Relaxed structures from a DFT study of Si(OEt)4 adsorbed on Si0.5Ge0.5(100)-(2×1), with one Cl on each dimer atom

They can include metastable forms and reference structures, such as a clean host or a free molecule. Learned potentials proposed many of the starting structures, and made any amorphous part.

A slab (C8Cl8Ge28H36O4Si29), relaxed in r2SCAN+rVV10 with the first 32 atoms held:
113
Lattice="11.0667 0 0 0 11.0667 0 0 0 35" pbc="T T F"
H 3.596 0.844 5.008
H 9.13 0.837 5.006
H 4.705 1.918 5.013
H 10.255 1.961 5.027
H 0.814 3.579 5.035
H 6.37 3.603 5.013
H 1.926 4.693 5.019
H 7.489 4.716 5.039
H 9.122 6.337 5.039
H 3.593 6.367 5
H 4.722 7.495 5.027
H 10.248 7.492 5.04
H 0.82 9.111 5.042
H 6.348 9.117 5.04
H 1.931 10.231 5.012
H 7.464 10.232 5.009
Ge 2.767 0 5.954
Ge 8.3 0 5.954
Si 0 2.767 5.954
Ge 5.533 2.767 5.954
Ge 2.767 5.533 5.954
Si 8.3 5.533 5.954
Si 0 8.3 5.954
Si 5.533 8.3 5.954
Si 1.383 1.383 7.337
Ge 6.917 1.383 7.337
Si 4.15 4.15 7.337
Ge 9.683 4.15 7.337
Si 1.383 6.917 7.337
Si 6.917 6.917 7.337
Ge 4.15 9.683 7.337
Ge 9.683 9.683 7.337
Si 2.723 2.806 8.667
Si 0.046 5.515 8.697
Ge 5.535 5.535 8.717
Ge 2.752 8.281 8.735
Si 8.258 8.301 8.683
Si 5.546 11.049 8.709
Ge 0.001 0.044 8.757
Ge 8.329 2.745 8.78
Ge 4.114 1.385 9.984
Ge 9.66 6.896 9.989
Si 1.364 4.128 10.12
Si 6.936 4.168 10.061
Si 1.399 9.701 10.059
Si 9.713 1.402 10.214
Ge 4.162 6.924 10.209
Ge 6.904 9.666 10.155
Ge 5.533 2.78 11.363
Si 8.28 5.541 11.379
Ge 11.053 8.321 11.368
Si 2.77 11.056 11.37
Si 0.03 2.77 11.564
Ge 2.725 5.495 11.591
Si 5.537 8.309 11.629
Ge 8.335 11.064 11.611
Si 1.433 1.298 12.812
Si 6.97 6.851 12.848
Si 4.104 9.772 12.845
Ge 6.828 1.421 12.916
Ge 4.215 4.102 12.933
Ge 9.651 4.229 12.871
Ge 1.292 6.965 12.925
Si 9.768 9.63 12.893
Si 5.016 0.452 14.124
Ge 3.264 2.181 14.101
Ge 7.755 3.322 14.137
Si 6.039 5.096 14.117
Ge 8.809 7.787 14.097
Ge 2.248 8.885 14.09
Si 0.48 10.611 14.066
Si 10.544 6.039 14.156
Cl 11.055 0.086 15.98
Cl 5.567 5.64 16.037
Cl 5.523 11.044 16.043
Cl 2.684 2.68 16.127
Cl 11.001 5.533 16.085
Cl 8.251 8.349 16.111
Cl 2.765 8.422 16.143
Cl 8.206 2.829 16.19
H 5.548 8.453 17.675
H 5.151 2.568 17.837
H 9.009 0.149 18.074
H 10.307 2.289 18.254
H 3.964 4.704 18.341
H 6.229 3.683 18.683
C 5.344 8.447 18.747
H 4.157 10.247 18.731
C 5.315 3.089 18.788
H 0.17 0.935 18.92
H 4.492 7.789 18.932
O 6.157 10.694 18.946
C 9.103 0.679 19.028
C 10.341 1.546 19.053
C 4.132 3.965 19.127
O 7.949 1.505 19.208
H 3.228 3.362 19.231
C 5.043 9.844 19.236
H 6.216 8.04 19.262
Si 6.567 0.925 19.837
O 5.49 2.137 19.839
H 9.15 10.99 19.822
H 10.42 2.07 20.007
H 4.305 4.491 20.067
H 4.848 9.843 20.314
O 6.689 0.405 21.372
H 8.14 2.701 21.756
C 6.718 1.263 22.514
H 5.867 1.95 22.472
H 8.868 1.345 22.63
C 8.019 2.032 22.61
H 6.588 0.617 23.385
H 8.038 2.631 23.522

A slab (C8Cl8Ge28H36O4Si29), relaxed in r2SCAN+rVV10 with the first 32 atoms held:
113
Lattice="11.0667 0 0 0 11.0667 0 0 0 35" pbc="T T F"
H 3.596 0.844 5.008
H 9.13 0.837 5.006
H 4.705 1.918 5.013
H 10.255 1.961 5.027
H 0.814 3.579 5.035
H 6.37 3.603 5.013
H 1.926 4.693 5.019
H 7.489 4.716 5.039
H 9.122 6.337 5.039
H 3.593 6.367 5
H 4.722 7.495 5.027
H 10.248 7.492 5.04
H 0.82 9.111 5.042
H 6.348 9.117 5.04
H 1.931 10.231 5.012
H 7.464 10.232 5.009
Ge 2.767 0 5.954
Ge 8.3 0 5.954
Si 0 2.767 5.954
Ge 5.533 2.767 5.954
Ge 2.767 5.533 5.954
Si 8.3 5.533 5.954
Si 0 8.3 5.954
Si 5.533 8.3 5.954
Si 1.383 1.383 7.337
Ge 6.917 1.383 7.337
Si 4.15 4.15 7.337
Ge 9.683 4.15 7.337
Si 1.383 6.917 7.337
Si 6.917 6.917 7.337
Ge 4.15 9.683 7.337
Ge 9.683 9.683 7.337
Si 2.726 2.803 8.669
Si 0.048 5.513 8.696
Ge 5.536 5.533 8.716
Ge 2.753 8.28 8.735
Si 8.258 8.301 8.682
Si 5.546 11.048 8.709
Ge 0.002 0.043 8.756
Ge 8.331 2.743 8.778
Ge 4.115 1.381 9.989
Ge 9.661 6.897 9.985
Si 1.367 4.126 10.12
Si 6.936 4.161 10.059
Si 1.401 9.702 10.059
Si 9.715 1.401 10.214
Ge 4.162 6.922 10.207
Ge 6.904 9.665 10.156
Ge 5.539 2.773 11.37
Si 8.281 5.537 11.369
Ge 11.055 8.321 11.363
Si 2.771 11.053 11.378
Si 0.035 2.766 11.564
Ge 2.728 5.492 11.589
Si 5.535 8.307 11.627
Ge 8.337 11.062 11.611
Si 1.435 1.296 12.822
Si 6.97 6.846 12.836
Ge 6.836 1.415 12.93
Ge 4.219 4.099 12.933
Ge 9.656 4.23 12.859
Ge 1.295 6.965 12.916
Si 9.772 9.629 12.89
Si 4.104 9.764 12.853
Si 5.017 0.443 14.129
Ge 3.272 2.179 14.109
Ge 7.765 3.327 14.131
Si 6.043 5.096 14.116
Si 10.55 6.037 14.145
Ge 8.812 7.778 14.075
Ge 2.246 8.874 14.101
Si 0.483 10.605 14.072
Cl 11.056 0.067 15.991
Cl 5.574 5.639 16.035
Cl 2.721 2.683 16.139
Cl 10.978 5.552 16.077
Cl 8.23 8.322 16.09
Cl 5.489 10.996 16.052
Cl 8.268 2.856 16.184
Cl 2.697 8.383 16.157
H 2.84 5.62 17.357
H 8.36 5.6 17.887
H 10.494 8.082 17.956
H 9.469 10.328 18.335
C 2.662 5.401 18.414
H 2.059 4.487 18.459
H 0.623 9.207 18.611
H 4.542 4.4 18.701
C 10.757 8.679 18.838
C 8.333 5.568 18.977
O 1.929 6.501 18.955
H 9.409 3.708 19.148
C 3.971 5.216 19.149
O 10.736 5.244 19.058
H 4.571 6.128 19.099
C 9.649 9.649 19.171
H 7.376 5.138 19.284
H 8.389 6.591 19.355
H 8.721 9.114 19.382
C 9.48 4.737 19.512
Si 0.574 6.346 19.839
O 10.975 7.823 19.963
H 9.911 10.24 20.05
H 3.792 4.979 20.198
H 9.467 4.705 20.607
O 0.777 5.804 21.356
H 2.877 7.531 21.575
H 3.224 6.048 22.477
C 1.143 6.612 22.476
C 2.617 6.955 22.465
H 0.536 7.522 22.479
H 2.871 7.55 23.345
H 0.889 6.033 23.367

A slab (C8Cl8Ge28H36O4Si29), relaxed in r2SCAN+rVV10 with the first 32 atoms held:
113
Lattice="11.0667 0 0 0 11.0667 0 0 0 35" pbc="T T F"
H 3.596 0.844 5.008
H 9.13 0.837 5.006
H 4.705 1.918 5.013
H 10.255 1.961 5.027
H 0.814 3.579 5.035
H 6.37 3.603 5.013
H 1.926 4.693 5.019
H 7.489 4.716 5.039
H 9.122 6.337 5.039
H 3.593 6.367 5
H 4.722 7.495 5.027
H 10.248 7.492 5.04
H 0.82 9.111 5.042
H 6.348 9.117 5.04
H 1.931 10.231 5.012
H 7.464 10.232 5.009
Ge 2.767 0 5.954
Ge 8.3 0 5.954
Si 0 2.767 5.954
Ge 5.533 2.767 5.954
Ge 2.767 5.533 5.954
Si 8.3 5.533 5.954
Si 0 8.3 5.954
Si 5.533 8.3 5.954
Si 1.383 1.383 7.337
Ge 6.917 1.383 7.337
Si 4.15 4.15 7.337
Ge 9.683 4.15 7.337
Si 1.383 6.917 7.337
Si 6.917 6.917 7.337
Ge 4.15 9.683 7.337
Ge 9.683 9.683 7.337
Si 2.725 2.804 8.666
Si 0.047 5.514 8.697
Ge 5.537 5.533 8.716
Ge 2.752 8.281 8.737
Si 8.259 8.301 8.681
Si 5.546 11.046 8.709
Ge 0.002 0.043 8.757
Ge 8.332 2.743 8.781
Ge 4.112 1.38 9.984
Ge 9.659 6.897 9.987
Si 1.366 4.125 10.119
Si 6.937 4.164 10.061
Si 1.398 9.702 10.062
Si 9.717 1.399 10.217
Ge 4.164 6.921 10.209
Ge 6.905 9.663 10.155
Ge 5.534 2.773 11.361
Si 8.281 5.541 11.375
Ge 11.049 8.323 11.367
Si 2.769 11.057 11.377
Si 0.038 2.766 11.567
Ge 2.73 5.489 11.588
Si 5.54 8.304 11.629
Ge 8.34 11.057 11.611
Si 1.437 1.298 12.831
Si 6.972 6.845 12.85
Si 4.106 9.766 12.844
Ge 6.835 1.416 12.915
Ge 4.223 4.097 12.931
Ge 9.656 4.228 12.86
Ge 1.294 6.962 12.912
Si 9.77 9.628 12.903
Si 5.023 0.443 14.119
Ge 3.278 2.181 14.118
Ge 7.761 3.323 14.123
Si 6.038 5.094 14.125
Si 10.55 6.037 14.145
Ge 8.81 7.779 14.101
Ge 2.247 8.878 14.085
Si 0.482 10.607 14.081
Cl 0 0.054 16.005
Cl 5.544 5.588 16.041
Cl 5.533 10.982 16.031
Cl 11.031 5.539 16.071
Cl 8.244 8.281 16.127
Cl 2.743 8.389 16.134
Cl 2.743 2.678 16.158
Cl 8.293 2.805 16.156
H 8.253 5.669 17.497
H 2.752 5.562 17.627
H 4.927 8.276 18.009
H 3.884 10.512 18.429
H 7.496 4.566 18.643
C 8.082 5.487 18.561
C 2.638 5.617 18.711
H 6.085 9.37 18.774
H 9.977 4.531 18.876
C 5.141 8.836 18.928
H 1.675 5.177 18.979
O 5.029 5.413 19
H 2.629 6.669 19.004
H 3.764 3.823 19.112
O 7.333 6.596 19.065
H 9.981 6.276 19.195
C 4.018 9.797 19.242
C 9.398 5.359 19.293
C 3.766 4.878 19.398
H 3.079 9.258 19.381
Si 5.931 6.446 19.871
O 5.299 7.935 20.026
H 4.237 10.347 20.159
H 9.233 5.163 20.354
H 3.665 4.928 20.487
O 6.041 5.836 21.372
H 8.082 7.603 21.756
C 6.339 6.599 22.542
H 8.433 6.091 22.606
C 7.802 6.981 22.609
H 5.708 7.493 22.561
H 6.066 5.972 23.394
H 8.003 7.542 23.524

A slab (C8Cl8Ge28H36O4Si29), relaxed in r2SCAN+rVV10 with the first 32 atoms held:
113
Lattice="11.0667 0 0 0 11.0667 0 0 0 35" pbc="T T F"
H 3.596 0.844 5.008
H 9.13 0.837 5.006
H 4.705 1.918 5.013
H 10.255 1.961 5.027
H 0.814 3.579 5.035
H 6.37 3.603 5.013
H 1.926 4.693 5.019
H 7.489 4.716 5.039
H 9.122 6.337 5.039
H 3.593 6.367 5
H 4.722 7.495 5.027
H 10.248 7.492 5.04
H 0.82 9.111 5.042
H 6.348 9.117 5.04
H 1.931 10.231 5.012
H 7.464 10.232 5.009
Ge 2.767 0 5.954
Ge 8.3 0 5.954
Si 0 2.767 5.954
Ge 5.533 2.767 5.954
Ge 2.767 5.533 5.954
Si 8.3 5.533 5.954
Si 0 8.3 5.954
Si 5.533 8.3 5.954
Si 1.383 1.383 7.337
Ge 6.917 1.383 7.337
Si 4.15 4.15 7.337
Ge 9.683 4.15 7.337
Si 1.383 6.917 7.337
Si 6.917 6.917 7.337
Ge 4.15 9.683 7.337
Ge 9.683 9.683 7.337
Si 2.725 2.804 8.668
Si 0.046 5.514 8.698
Ge 5.537 5.534 8.717
Ge 2.753 8.281 8.735
Si 8.259 8.3 8.682
Si 5.547 11.047 8.709
Ge 0.002 0.043 8.757
Ge 8.332 2.743 8.779
Ge 4.114 1.382 9.985
Ge 9.661 6.897 9.99
Si 1.366 4.126 10.12
Si 6.939 4.165 10.059
Si 1.401 9.702 10.061
Si 9.715 1.401 10.215
Ge 4.163 6.923 10.208
Ge 6.905 9.663 10.156
Ge 5.538 2.775 11.361
Si 8.281 5.538 11.376
Ge 11.055 8.322 11.369
Si 2.773 11.055 11.376
Si 0.034 2.767 11.565
Ge 2.728 5.492 11.589
Si 5.537 8.305 11.63
Ge 8.338 11.06 11.61
Si 1.437 1.299 12.82
Si 6.969 6.845 12.847
Ge 6.829 1.413 12.916
Ge 4.219 4.097 12.928
Ge 9.655 4.227 12.866
Ge 1.294 6.961 12.922
Si 9.771 9.629 12.896
Si 4.107 9.768 12.851
Si 5.019 0.446 14.13
Ge 3.273 2.18 14.109
Ge 7.76 3.317 14.127
Si 6.04 5.087 14.118
Ge 8.808 7.782 14.089
Ge 2.248 8.88 14.091
Si 0.483 10.61 14.071
Si 10.544 6.039 14.151
Cl 0.002 0.079 15.99
Cl 5.554 5.596 16.043
Cl 5.525 11.048 16.049
Cl 2.729 2.69 16.141
Cl 10.999 5.554 16.086
Cl 8.236 8.306 16.104
Cl 2.749 8.412 16.149
Cl 8.257 2.831 16.176
H 5.624 8.242 17.405
H 9.26 10.253 18.069
H 0.046 8.605 18.217
H 6.038 2.166 18.423
C 5.562 8.408 18.484
H 4.865 9.239 18.645
H 4.111 6.85 18.8
H 9.611 7.899 18.839
O 6.652 0.286 18.854
O 6.872 8.758 18.939
H 5.793 6.346 19.044
C 10.368 8.664 19.015
C 9.733 10.036 19.034
H 8.475 2.243 19.062
C 5.083 7.161 19.191
H 10.485 10.811 19.214
C 6.423 1.626 19.292
C 7.683 2.283 19.812
Si 7.173 10.122 19.775
H 10.861 8.46 19.966
H 5.645 1.622 20.062
H 7.489 3.331 20.052
O 8.767 10.136 20.086
H 4.982 7.34 20.263
H 8.042 1.785 20.715
O 6.385 10.217 21.191
H 7.218 8.484 21.986
C 6.717 9.401 22.319
H 5.774 9.112 22.79
H 8.536 10.432 22.812
C 7.593 10.162 23.288
H 7.091 0.007 23.615
H 7.807 9.551 24.167

The free adsorbate (C8H20O4Si), relaxed in r2SCAN+rVV10:
33
C8H20O4Si
Si -0.14 -0.166 0.116
C 3.553 0.552 -1.11
C 2.451 -0.332 -0.577
O 1.256 0.442 -0.453
H 3.734 1.388 -0.432
H 3.28 0.954 -2.086
H 4.478 -0.016 -1.215
H 2.724 -0.74 0.404
H 2.266 -1.175 -1.25
C -1.611 -3.449 -1.525
C -1.528 -2.396 -0.446
O -0.463 -1.496 -0.758
H -2.415 -4.154 -1.305
H -1.807 -2.991 -2.495
H -0.674 -4.002 -1.59
H -2.47 -1.84 -0.377
H -1.338 -2.851 0.531
C 1.292 0.847 3.029
C -0.095 0.293 2.779
O -0.105 -0.615 1.676
H 1.999 0.038 3.212
H 1.639 1.424 2.169
H 1.285 1.503 3.902
H -0.446 -0.271 3.646
H -0.809 1.102 2.592
C -2.569 2.761 -0.973
C -1.455 1.769 -1.206
O -1.254 1.009 -0.014
H -2.313 3.436 -0.155
H -2.742 3.356 -1.871
H -3.494 2.245 -0.715
H -1.706 1.093 -2.032
H -0.523 2.282 -1.468
